Relaxed structures: amorphous Si56Mg44 oxynitride with 48% N

A learned potential made each cell by melting and quenching, and DFT then relaxed it at 0 K.

A cell of the glass, with its volume free (Mg19N26O28Si24), relaxed in r2SCAN+rVV10:
97
Lattice="10.3975 0 0 0 10.3975 0 0 0 10.3975" pbc="T T T"
O 10.016 0.899 0.129
N 4.434 9.196 0.083
Si 7.426 1.703 0.353
Mg 1.487 0.794 0.54
O 0.676 4.168 0.468
Mg 7.596 5.012 0.49
O 5.839 1.609 0.732
O 2.861 2.094 0.82
Si 10.238 5.508 0.78
N 1.58 9.211 0.761
O 0.742 6.854 0.943
Si 4.646 5.609 1.157
O 6.649 8.469 1.405
Si 5.022 8.604 1.557
O 6.082 5.049 1.683
O 8.044 1.624 1.849
O 4.415 7.112 1.773
N 3.381 4.803 1.939
N 9.056 5.551 1.962
Mg 2.606 2.951 2.519
Mg 0.883 8.542 2.529
Mg 6.263 1.069 2.568
Mg 8.068 7.692 2.564
N 4.745 9.649 2.895
O 9.406 9.087 3.083
O 0.634 2.91 3.212
Mg 9.111 2.344 3.275
Si 3.136 5.579 3.435
Mg 6.096 4.326 3.539
O 2.139 6.882 3.57
Si 8.943 5.276 3.68
O 5.585 2.455 3.769
O 8.002 3.954 3.829
Si 3.41 10.286 3.843
N 3.042 1.559 3.911
O 7.127 10.185 3.906
N 1.976 9.443 4.028
O 2.437 4.385 4.305
Si 8.776 9.998 4.317
O 4.515 5.768 4.395
N 8.456 6.707 4.353
Si 5.72 9.435 4.384
Si 0.992 3.709 4.581
N 9.533 1.001 4.734
O 10.243 4.875 4.726
Si 4.487 1.841 4.79
Mg 1.219 0.907 4.937
Si 1.956 7.945 4.892
N 5.888 7.95 5.035
N 4.659 0.141 5.203
Si 9.24 7.517 5.609
Si 4.684 6.958 5.656
N 0.512 7.667 5.695
O 8.531 9.023 5.657
N 1.111 2.847 6.015
N 3.212 7.771 5.991
O 4.597 2.771 6.11
Mg 9.445 1.784 6.604
O 1.992 0.187 6.683
Mg 10.005 5.243 6.808
Mg 6.909 8.06 6.769
Mg 3.933 9.73 6.992
N 8.782 6.936 7.209
N 4.995 6.439 7.255
Mg 0.737 8.851 7.324
O 7.458 1.779 7.405
Si 1.777 3.5 7.437
O 9 3.701 7.459
O 1.446 5.096 7.549
Si 4.87 3.063 7.668
Mg 2.824 6.564 7.68
N 5.979 9.516 7.779
N 10.192 0.187 7.999
Si 1.439 0.835 8.123
O 3.411 3.634 8.137
N 6.155 4.116 8.071
Si 6.574 0.584 8.198
Si 7.646 3.277 8.232
O 5.209 1.627 8.459
Si 5.744 5.769 8.58
N 1.238 2.473 8.656
Si 8.65 7.005 8.899
N 1.916 7.915 8.944
N 2.682 0.219 9.113
N 7.014 6.667 9.356
Si 9.328 10.255 9.444
N 7.621 0.319 9.62
O 9.448 5.766 9.703
N 9.48 8.446 9.68
Mg 6.368 8.748 9.742
Mg 10.025 2.831 9.819
N 7.974 3.109 9.91
O 4.617 5.553 9.883
Si 2.827 9.13 9.909
Mg 2.459 3.657 10.148
Mg 4.244 1.038 10.23
Si 0.74 8.061 10.206

A cell of the glass, with its volume free (Mg19N26O28Si24), relaxed in r2SCAN+rVV10:
97
Lattice="10.4145 0 0 0 10.4145 0 0 0 10.4145" pbc="T T T"
O 2.699 8.979 0.029
Mg 6.184 4.417 0.347
Mg 9.073 3.3 0.44
O 8.218 9.005 0.411
N 0.266 7.925 0.511
Mg 4.221 7.875 0.472
N 0.642 0.278 0.582
Mg 8.974 0.586 0.778
Si 1.346 1.779 0.926
N 1.642 5.284 0.888
Si 1.377 9.217 0.876
Si 6.65 9.304 0.923
O 4.083 3.962 0.997
N 9.233 5.639 1.131
Si 0.381 6.411 1.332
Si 6.31 1.812 1.374
N 7.373 3.059 1.386
O 0.086 2.646 1.629
N 7.064 0.329 1.718
Si 3.122 5.184 1.821
O 6.026 8.179 1.928
N 3.939 6.606 1.985
N 2.563 1.704 2.108
N 6.538 5.57 2.128
Si 3.798 2.851 2.32
O 1.858 9.129 2.539
Si 8.173 5.856 2.551
Si 5.486 6.787 2.613
N 5.22 2.085 2.75
O 0.718 6.745 2.902
O 8.493 7.39 3.011
Mg 1.249 3.055 3.138
Mg 6.663 3.718 3.224
N 2.997 4.155 3.225
Mg 3.221 0.208 3.359
Mg 6.42 0.524 3.663
Si 1.104 8.145 3.665
N 8.382 4.919 4.025
O 4.77 9.678 4.214
O 5.564 7.093 4.256
O 7.325 9.202 4.315
Si 8.71 8.221 4.393
N 10.238 8.992 4.397
O 7.444 2.234 4.509
O 0.366 2.15 4.668
O 2.293 7.654 4.68
Mg 9.128 3.18 4.791
Si 5.814 8.585 4.859
O 2.803 1.19 5.115
Mg 3.489 4.491 5.182
Mg 10.14 0.282 5.509
N 5.306 3.716 5.541
Si 8.351 5.59 5.616
Si 6.359 2.419 5.71
Si 1.626 2.072 5.822
N 8.594 7.246 5.8
O 5.826 0.894 5.906
O 1.957 3.625 6.165
Si 2.406 7.431 6.286
Mg 3.933 0.07 6.354
O 9.325 4.452 6.416
N 8.474 0.272 6.544
N 5.987 8.773 6.538
O 3.461 6.129 6.593
O 6.955 5.542 6.676
Si 6.844 10.242 6.803
O 1.011 6.858 6.878
O 2.882 8.819 6.911
O 0.922 1.169 6.951
Si 5.922 4.297 7.05
O 7.007 2.982 7.155
Mg 0.75 4.928 7.244
Mg 9.894 7.985 7.231
Mg 7.126 7.356 7.504
Mg 8.682 3.378 8.166
Si 3.755 5.692 8.246
Si 8.637 0.42 8.308
N 4.088 0.647 8.323
N 6.918 0.235 8.445
N 4.901 4.452 8.367
N 9.791 9.532 8.638
O 2.315 4.998 8.654
Mg 3.584 9.055 8.715
Mg 0.701 0.952 8.908
N 8.735 7.082 8.933
O 4.073 7.044 9.035
Mg 3.82 2.529 9.203
N 10.241 4.593 9.228
Si 5.446 0.38 9.284
N 9.153 1.724 9.272
O 7.685 4.623 9.467
Si 8.944 5.617 9.751
Si 9.38 8.392 9.832
N 1.83 2.649 9.915
Si 1.384 4.308 9.872
N 5.426 9.362 10.191
O 5.438 1.742 10.329

A cell of the glass, with its volume free (Mg19N26O28Si24), relaxed in r2SCAN+rVV10:
97
Lattice="10.3387 0 0 0 10.3387 0 0 0 10.3387" pbc="T T T"
N 8.231 6.822 0.136
Si 1.427 6.61 0.166
N 0.662 0.709 0.298
O 0.301 3.291 0.416
O 3.013 6.986 0.38
Si 9.416 8.117 0.47
O 5.965 8.916 0.52
N 5.46 6.427 0.659
N 8.237 1.695 0.826
Si 1.469 2.181 0.799
Mg 5.995 4.561 0.918
Si 9.401 0.498 0.974
Si 6.71 7.473 1.035
O 4.064 0.667 1.393
O 5.789 2.766 1.482
O 0.932 5.839 1.504
Mg 9.744 4.626 1.631
Si 4.055 6.392 1.555
Si 7.327 2.573 1.91
O 7.868 4.148 2.037
O 3.725 4.871 2.006
Mg 4.004 2.493 2.246
N 9.696 8.179 2.189
Mg 4.843 9.425 2.189
O 1.954 9.129 2.25
O 1.831 2.52 2.409
O 9.96 0.455 2.597
N 6.972 7.595 2.686
O 4.111 7.512 2.755
Si 0.51 9.335 2.902
Mg 2.006 4.655 2.957
Si 8.485 7.772 3.341
O 7.342 2.1 3.515
O 10.168 4.125 3.698
O 5.731 10.231 3.692
Mg 0.346 2.057 3.759
Mg 2.431 7.997 3.856
Mg 5.676 6.797 4.159
Si 6.034 1.36 4.33
N 4.689 2.354 4.263
Mg 7.831 4.125 4.269
N 1.46 6.181 4.304
O 5.959 4.849 4.428
N 8.826 6.416 4.404
O 8.529 9.106 4.39
N 0.807 9.198 4.558
Si 10.289 5.536 4.668
N 3.164 4.246 5.005
Si 4.831 3.871 5.081
Mg 6.759 9.431 5.149
O 3.918 6.971 5.235
O 1.19 1.673 5.474
Mg 3.002 2.191 5.471
Si 2.614 5.751 5.467
Si 9.791 9.267 5.521
N 6.776 7.576 5.77
N 6.574 0.987 5.909
N 8.341 3.175 6.138
Si 8.443 6.821 6.163
N 9.36 0.461 6.331
N 9.938 5.375 6.363
Si 8.009 1.569 6.597
O 5.181 3.643 6.707
N 9.519 8.086 6.742
O 3.38 8.984 6.782
Si 0.462 1.284 6.899
Si 3.678 7.378 6.876
N 2.415 6.309 7.044
O 3.52 1.21 7.083
Si 9.492 3.923 7.12
Si 6.472 7.688 7.437
Mg 5.383 1.775 7.471
N 7.58 6.341 7.69
Mg 0.584 6.739 7.652
Si 2.865 10.217 7.699
N 0.237 2.733 7.783
N 1.156 0.001 7.906
Mg 5.683 5.106 7.852
N 4.946 7.105 7.947
Mg 8.813 9.556 8.102
O 6.885 9.077 8.159
O 7.877 1.397 8.264
O 9.074 4.489 8.739
Mg 1.543 3.75 9.056
Si 7.947 5.627 9.178
O 5.229 1.15 9.318
O 1.147 5.64 9.262
N 3.1 9.855 9.428
Mg 9.103 2.563 9.454
O 6.699 4.614 9.466
Si 1.318 9.793 9.64
Mg 4.48 8.053 9.727
Mg 6.863 0.129 9.784
N 0.657 8.128 9.982
N 2.822 2.408 10.137
Si 3.85 1.021 10.166
N 8.772 9.597 10.301

A cell of the glass, with its volume free (Mg19N26O28Si24), relaxed in r2SCAN+rVV10:
97
Lattice="10.3227 0 0 0 10.3227 0 0 0 10.3227" pbc="T T T"
Mg 4.689 1.793 0.067
O 8.22 0.186 0.417
N 6.113 4.416 0.364
O 1.853 4.688 0.448
N 8.626 7.876 0.364
O 1.629 8.363 0.687
Si 0.426 3.858 0.751
N 9.462 4.934 0.786
Si 4.927 8.976 0.858
O 1.474 0.587 1.243
Mg 5.333 6.111 1.347
Mg 2.144 6.424 1.532
O 7.494 2.654 1.624
N 6.11 8.059 1.713
Si 7.787 8.022 1.795
Si 6.115 3.503 1.855
Si 2.103 9.388 1.898
N 4.79 2.4 1.963
N 3.79 9.459 2.047
O 0.926 3.151 2.21
Mg 8.258 1.028 2.31
Si 9.463 5.494 2.405
Si 1.098 1.55 2.534
O 8.342 6.689 2.603
N 3.771 6.367 2.672
O 0.715 5.879 2.859
O 8.16 9.229 3.007
N 5.929 4.679 3.107
O 10.076 1.118 3.282
O 2.483 1.522 3.444
Si 3.924 2.443 3.361
Mg 4.827 7.994 3.404
N 1.379 9.031 3.35
O 8.943 4.458 3.511
O 3.288 3.943 3.731
Si 4.419 5.239 3.737
O 7.501 1.752 3.913
Mg 1.263 4.237 4.109
Mg 7.369 5.747 4.065
Mg 10.143 9.76 4.313
Mg 3.02 9.94 4.256
Mg 1.294 7.247 4.408
Si 7.39 8.993 4.526
O 6.743 7.547 4.642
O 6.139 10.016 4.71
N 4.721 1.838 4.786
O 3.68 8.302 4.945
Si 6.379 1.323 4.95
Mg 8.441 3.2 4.951
O 9.768 6.804 5.167
N 4.672 5.786 5.375
O 8.571 9.471 5.538
N 0.011 3.969 5.846
O 7.886 5.091 5.894
Si 3.712 7.101 6.02
O 2.838 0.321 6.134
Si 9.476 5.478 6.128
Si 3.717 1.732 6.176
N 2.63 2.952 6.204
N 2.142 6.333 6.191
O 0.644 9.366 6.29
N 7.182 1.883 6.36
Mg 3.705 4.541 6.708
Mg 6.276 5.85 6.733
Mg 9.521 8.127 6.743
Si 1.099 3.136 6.926
Si 1.499 0.119 7.146
Mg 8.72 0.684 7.073
O 4.774 1.322 7.418
N 0.548 1.537 7.432
N 4.415 7.652 7.504
Si 6.176 2.373 7.638
N 5.548 3.925 7.646
Si 1.248 6.054 7.657
N 9.834 6.237 7.673
N 1.559 4.378 8.138
Mg 4.371 9.694 8.137
N 7.849 9.699 8.418
N 2.292 9.952 8.643
O 6.797 5.982 8.679
Si 3.71 6.984 8.88
N 1.96 7.081 8.86
Si 5.708 4.805 9.116
O 10.275 9.076 9.058
N 6.819 1.996 9.159
N 3.985 5.315 9.168
Si 2.687 4.195 9.41
Si 1.495 8.628 9.372
Si 6.956 0.362 9.528
Mg 1.397 1.398 9.546
Mg 8.647 6.205 9.505
O 3.043 2.627 9.625
Si 8.79 9.206 9.742
N 5.394 10.156 10.015
O 10.283 2.618 10.164
Mg 8.148 3.213 10.282
O 4.219 7.727 10.256

A cell of the glass, with its volume free (Mg19N26O28Si24), relaxed in r2SCAN+rVV10:
97
Lattice="10.4087 0 0 0 10.4087 0 0 0 10.4087" pbc="T T T"
N 1.693 2.873 0.029
Si 1.841 4.535 0.145
O 0.576 7.642 0.329
Mg 1.497 9.513 0.323
N 4.71 6.508 0.467
N 3.356 8.854 0.481
Mg 3.676 2.002 0.574
N 4.768 3.793 1.021
Si 6.628 0.578 1.073
O 5.053 0.673 1.102
N 7.181 2.226 1.081
N 7.546 4.897 1.296
O 10.308 1.417 1.405
O 2.189 5.345 1.468
Mg 9.044 2.913 1.694
Si 6.327 3.661 1.699
Mg 3.135 7.069 1.759
O 10.325 9.402 1.81
O 2.623 0.896 1.944
Si 0.095 7.768 1.918
Mg 3.989 9.889 2.125
O 7.08 9.995 2.28
Si 10.253 0.37 2.644
Si 8.451 5.426 2.646
N 9.12 7.073 2.572
Mg 3.342 4.461 2.817
O 1.411 7.582 2.809
N 9.557 4.271 3.096
N 1.716 3.175 3.299
O 6.124 3.585 3.335
Si 2.26 1.621 3.364
O 3.99 6.502 3.489
N 8.968 0.718 3.719
N 0.994 0.506 3.943
O 3.982 9.069 3.898
Si 7.506 10.237 3.851
O 7.5 6.014 3.98
Si 0.416 3.833 4.123
Si 8.433 7.392 4.175
N 3.515 1.382 4.477
Mg 5.435 2.223 4.579
Mg 5.705 5.277 4.582
Mg 1.054 6.919 4.578
O 3.878 4.376 4.746
Si 3.941 7.637 4.674
N 7.761 8.802 4.684
O 6.432 0.577 4.78
Si 10.102 1.039 5.018
Mg 2.502 9.836 5.047
O 10.134 2.674 5.234
N 1.049 5.006 5.248
O 9.607 7.178 5.338
O 5.233 7.382 5.669
N 2.489 7.849 5.677
Si 2.636 4.587 5.751
Si 3.295 1.728 6.09
Mg 6.218 9.248 6.072
O 6.038 4.666 6.423
O 4.867 2.065 6.539
N 10.018 0.326 6.553
O 2.626 3.158 6.56
Mg 9.205 8.824 6.569
Mg 9.937 5.707 6.669
N 2.448 0.483 6.909
O 3.03 5.652 6.961
Mg 9.352 2.753 7.269
Mg 4.992 6.216 7.346
Si 2.395 7.222 7.318
N 8.549 4.554 7.594
Si 0.896 0.775 7.666
O 7.634 8.838 7.655
Si 6.882 4.281 7.766
O 0.718 2.397 7.896
N 0.726 7.162 7.885
N 5.517 10.307 7.865
Si 5.392 1.58 8.024
N 3.665 7.801 8.32
N 6.814 2.515 8.378
Mg 3.54 9.968 8.434
Mg 2.514 3.038 8.518
Si 6.717 9.536 8.794
O 4.068 1.837 8.986
N 5.962 5.153 8.973
N 0.838 0.341 9.337
Si 0.055 6.805 9.403
O 3.154 4.727 9.483
Mg 8.951 4.654 9.62
O 8.861 6.679 9.611
O 6 8.35 9.707
Si 7.723 1.942 9.767
N 9.271 2.608 9.812
O 0.509 5.224 9.815
Si 4.319 7.857 9.937
N 7.389 0.239 9.95
Si 0.382 1.828 10.135
Si 4.702 4.981 10.172
Mg 6.901 6.573 10.313

A cell of the glass, with its volume free (Mg19N26O30Si25), relaxed in r2SCAN+rVV10:
100
Lattice="10.4905 0 0 0 10.4905 0 0 0 10.4905" pbc="T T T"
O 4.107 2.151 0.02
Si 4.348 3.929 0.087
Mg 0.95 4.143 0.066
O 7.918 5.92 0.081
O 9.156 3.647 0.446
O 10.042 0.398 0.561
O 7.075 1.901 0.736
Mg 5.517 0.607 1.15
N 5.6 6.923 1.192
Si 0.473 7.511 1.325
Mg 8.658 9.64 1.326
O 0.833 5.897 1.402
N 4.171 9.255 1.478
Si 8.181 2.751 1.621
N 4.06 4.205 1.67
O 9.438 7.781 1.706
O 6.752 9.503 1.788
Mg 0.293 1.569 2.007
Mg 3.027 2.428 2.001
O 1.26 3.479 2.095
Mg 8.421 5.847 2.132
Si 5.587 8.395 2.063
O 1.628 8.329 2.206
Si 2.805 9.56 2.344
O 7.432 4.04 2.354
N 2.063 0.606 2.493
O 4.786 1.622 2.813
N 8.996 1.886 2.763
Mg 5.621 3.621 2.828
Si 1.004 4.935 2.859
Mg 4.028 5.795 2.882
N 9.93 4.964 3.56
N 2.19 5.677 3.798
N 5.482 8.005 3.777
O 7.979 6.557 3.99
Mg 1.813 7.645 4.066
N 3.138 9.406 4.092
Si 2.137 0.383 4.215
Mg 8.713 3.285 4.193
N 5.468 5.285 4.293
Si 4.752 1.431 4.451
Si 6.391 6.712 4.545
O 10.336 7.619 4.463
Si 9.566 6.214 4.65
O 5.584 2.764 4.849
N 0.698 0.03 4.929
Si 4.687 9.132 4.866
N 3.071 1.611 4.995
N 5.535 0.119 5.153
Si 5.929 4.213 5.522
O 7.549 4.178 5.621
O 8.914 1.88 5.781
Mg 1.728 5.486 5.774
Si 10.21 0.885 5.941
Mg 0.285 8.771 5.921
Mg 7.474 0.267 5.987
O 1.976 7.693 6.012
N 6.716 6.967 6.159
N 10.017 5.651 6.306
Si 2.457 2.132 6.524
N 4.515 8.437 6.462
O 0.772 2.035 6.639
O 2.614 3.81 6.577
O 9.376 10.071 6.593
Mg 7.876 5.607 6.935
Si 3.149 7.711 7.128
N 5.302 4.25 7.157
Si 6.035 8.008 7.209
O 3.251 6.056 7.29
Mg 9.488 3.13 7.401
N 6.796 9.533 7.566
Si 3.681 4.537 7.663
Mg 5.058 0.553 7.86
N 3.257 1.503 7.856
Si 10.052 6.363 7.904
O 0.315 7.897 7.861
O 8.593 7.04 8.138
Mg 8.95 8.994 8.157
O 6.31 2.049 8.392
N 7.961 4.156 8.4
Si 6.34 3.69 8.461
N 2.871 8.373 8.65
O 9.475 1.617 8.737
O 0.697 10.162 8.796
N 5.974 7.554 9.033
Si 1.293 8.666 8.978
N 10.357 5.205 9.113
N 3.181 4.03 9.229
Si 6.61 9.204 9.235
Si 2.876 2.26 9.321
Mg 7.752 1.294 9.537
Si 0.174 0.987 9.676
Si 8.818 4.761 9.733
O 5.407 10.168 9.743
N 5.726 4.631 9.835
O 8.051 9.63 9.849
N 1.378 2.105 10.042
Mg 4.226 8.424 10.12
Si 6.276 6.25 10.293
O 0.777 8.051 10.347
